Relaxed surfaces of NiPt3Al6 (P-3m1)

Miller indices refer to the conventional cell with roughly a = 8.3 Å, c = 5.1 Å. A slab's termination, or an adsorbate's site, needn't be the most stable one. Unless it was free, the lattice is the bulk crystal's, which may come from another functional.

A (02-21) slab (48 Al, 8 Ni and 24 Pt atoms), relaxed in r2SCAN:
80
Lattice="8.3443 0 0 -4.1721 12.5178 0 0 0 25.0311" pbc="T T F"
Al 2.131 4.658 7.528
Al 6.212 4.658 7.528
Al -0.001 11.015 7.48
Al 4.172 11.1 7.516
Pt -2.101 9.671 7.719
Pt 2.1 9.672 7.719
Pt -0.001 3.326 7.76
Ni 4.172 3.332 7.799
Al 2.074 1.943 7.925
Al 6.269 1.944 7.925
Al -0.001 8.206 7.931
Al 4.172 8.217 8
Pt 4.172 0.719 8.552
Pt -2.105 6.905 8.589
Pt 2.105 6.905 8.59
Ni 0 0.73 8.677
Al 4.172 5.452 9.027
Al -2.125 11.8 9.018
Al 2.125 11.8 9.018
Al 0 5.468 9.06
Al 4.172 2.848 10.141
Al 0 2.898 10.206
Al -2.134 9.037 10.151
Al 2.134 9.037 10.15
Pt 2.05 1.406 10.532
Pt 6.294 1.406 10.532
Ni 4.172 7.553 10.515
Pt 0 7.607 10.58
Al 2.083 6.221 10.998
Al 6.261 6.221 10.998
Al 0 12.493 10.977
Al 4.172 12.479 10.999
Ni 0 4.932 11.608
Pt 4.172 4.89 11.56
Pt -2.117 11.098 11.554
Pt 2.116 11.097 11.554
Al 4.172 9.592 11.937
Al 2.04 3.427 11.995
Al 6.304 3.427 11.994
Al 0 9.632 12.022
Al 2.04 0.749 13.037
Al 6.305 0.749 13.036
Al 4.172 7.062 13.009
Al 0 7.101 13.094
Ni 4.172 11.762 13.423
Pt 2.056 5.596 13.477
Pt 6.289 5.596 13.477
Pt 0 11.804 13.471
Al 0 4.214 14.032
Al -2.089 10.473 14.034
Al 2.089 10.472 14.033
Al 4.172 4.201 14.054
Pt 2.051 2.77 14.499
Pt 6.294 2.77 14.499
Ni 0 9.14 14.516
Pt 4.172 9.087 14.452
Al 0 1.277 14.825
Al 4.172 1.328 14.89
Al -2.038 7.656 14.881
Al 2.038 7.656 14.881
Al 2.048 4.894 16.013
Al 6.297 4.894 16.013
Al 0 11.242 16.004
Al 4.172 11.225 15.971
Ni 0 3.445 16.354
Pt -2.067 9.789 16.442
Pt 2.067 9.789 16.442
Pt 4.172 3.456 16.479
Al 0.001 8.476 17.031
Al 2.075 2.232 17.106
Al 6.27 2.233 17.106
Al 4.173 8.487 17.101
Ni 4.173 0.844 17.232
Pt 0.001 0.85 17.271
Pt -2.071 7.022 17.312
Pt 2.073 7.022 17.312
Al 0 5.593 17.515
Al -2.04 12.035 17.503
Al 2.041 12.035 17.503
Al 4.173 5.678 17.551

A (10-10) slab (24 Al, 4 Ni and 12 Pt atoms), relaxed in r2SCAN with the first 14 atoms held:
40
Lattice="5.1106 0 0 0 8.3443 0 0 0 27.4502" pbc="T T F"
Al 1.783 2.041 11.884
Pt 4.272 2.055 11.891
Al 1.783 6.303 11.884
Pt 4.272 6.29 11.891
Al 0 0 13.114
Al 0 4.172 13.114
Al 3.328 2.041 14.344
Pt 0.839 2.055 14.336
Pt 0.839 6.29 14.336
Al 3.328 6.303 14.344
Al 1.869 0 15.523
Ni 4.353 0 15.523
Al 1.783 4.172 15.575
Pt 4.272 4.172 15.559
Pt 0.859 2.156 7.26
Al 3.363 2.162 7.314
Pt 0.859 6.188 7.26
Al 3.363 6.182 7.314
Al 1.739 0 8.197
Pt 4.243 0 8.289
Al 1.843 4.172 8.263
Ni 4.34 4.172 8.334
Al 0.04 2.058 9.531
Al 0.04 6.286 9.531
Al 3.228 0 10.638
Al 3.33 4.172 10.624
Ni 0.761 0 10.713
Pt 0.849 4.172 10.679
Al 5.106 2.083 16.749
Al 5.106 6.262 16.749
Al 3.361 0 17.79
Pt 0.879 0 17.915
Ni 0.803 4.172 17.928
Al 3.281 4.172 17.903
Al 1.841 2.132 19.002
Al 1.841 6.213 19.002
Pt 4.346 2.106 19.187
Pt 4.346 6.238 19.187
Al 4.9 4.172 20.24
Al 4.629 0 20.309

A (0001) slab (24 Al, 4 Ni and 12 Pt atoms), relaxed in r2SCAN:
40
Lattice="8.3443 0 0 -4.1721 7.2264 0 0 0 23.0681" pbc="T T F"
Al 4.172 2.409 7.284
Al 0 2.491 7.295
Al -2.015 5.981 7.295
Al 2.015 5.981 7.295
Pt 2.105 1.215 8.096
Pt 6.24 1.215 8.096
Pt 4.172 4.796 8.096
Ni 0 4.818 8.257
Al 0 0 8.874
Al -2.082 3.616 8.912
Al 2.082 3.616 8.912
Al 0 7.221 8.912
Ni 4.172 2.409 9.756
Pt 0 2.448 9.871
Pt -2.052 6.002 9.871
Pt 2.052 6.002 9.871
Al 2.127 1.228 10.71
Al 6.218 1.228 10.71
Al 4.172 4.771 10.71
Al 0 4.818 10.86
Al 4.172 2.409 12.208
Al 0 2.456 12.358
Al -2.046 5.999 12.358
Al 2.046 5.999 12.358
Pt 2.12 1.224 13.198
Pt 6.224 1.224 13.198
Pt 4.172 4.778 13.198
Ni 0 4.818 13.312
Al 0 0 14.194
Al 4.172 0.005 14.156
Al 2.091 3.611 14.156
Al 6.254 3.611 14.156
Ni 4.172 2.409 14.811
Pt 0 2.43 14.972
Pt -2.068 6.011 14.972
Pt 2.068 6.011 14.972
Al 2.157 1.245 15.774
Al 6.187 1.245 15.774
Al 4.172 4.736 15.774
Al 0 4.818 15.784

A (11-20) slab (36 Al, 6 Ni and 18 Pt atoms), relaxed in r2SCAN with the first 20 atoms held:
60
Lattice="5.1106 0 0 0 14.4527 0 0 0 24.6953" pbc="T T F"
Pt 0.839 1.222 11.296
Al 3.328 1.23 11.282
Al 0 3.613 11.327
Al 0 10.84 11.327
Al 1.783 13.222 11.282
Pt 4.272 13.23 11.296
Al 1.783 5.996 11.372
Pt 4.272 6.004 11.358
Pt 0.839 8.449 11.358
Al 3.328 8.457 11.372
Al 0 0 13.413
Pt 4.272 2.445 13.413
Al 1.783 2.461 13.413
Ni 0.758 4.818 13.413
Al 3.242 4.818 13.413
Al 0 7.226 13.413
Al 1.869 9.635 13.413
Ni 4.353 9.635 13.413
Pt 0.839 12.008 13.413
Al 3.328 11.992 13.413
Al 3.325 1.152 7.234
Al 5.059 3.588 7.168
Pt 4.298 5.995 7.206
Al 1.804 6.081 7.162
Al 3.306 8.371 7.162
Pt 0.813 8.458 7.206
Al 0.052 10.865 7.168
Al 1.785 13.301 7.234
Pt 0.806 1.241 7.262
Pt 4.305 13.212 7.262
Al 0 0 9.247
Al 1.868 2.411 9.219
Al 3.343 4.767 9.209
Al 0 7.226 9.24
Al 1.767 9.686 9.209
Al 3.242 12.042 9.219
Ni 4.337 2.421 9.284
Pt 0.866 4.762 9.286
Pt 4.244 9.69 9.286
Ni 0.773 12.032 9.284
Pt 4.25 6.032 15.429
Pt 0.861 8.421 15.429
Pt 0.85 1.201 15.495
Al 0.016 3.63 15.488
Al 1.774 5.984 15.511
Al 3.337 8.469 15.511
Al 5.094 10.823 15.488
Pt 4.261 13.252 15.495
Al 3.332 1.232 15.57
Al 1.779 13.221 15.57
Ni 4.379 2.402 17.451
Al 3.334 4.68 17.55
Pt 0.81 4.779 17.536
Pt 4.3 9.674 17.536
Al 1.776 9.773 17.55
Ni 0.731 12.051 17.451
Al 0 0 17.643
Al 1.855 2.441 17.554
Al 0 7.226 17.617
Al 3.256 12.011 17.554
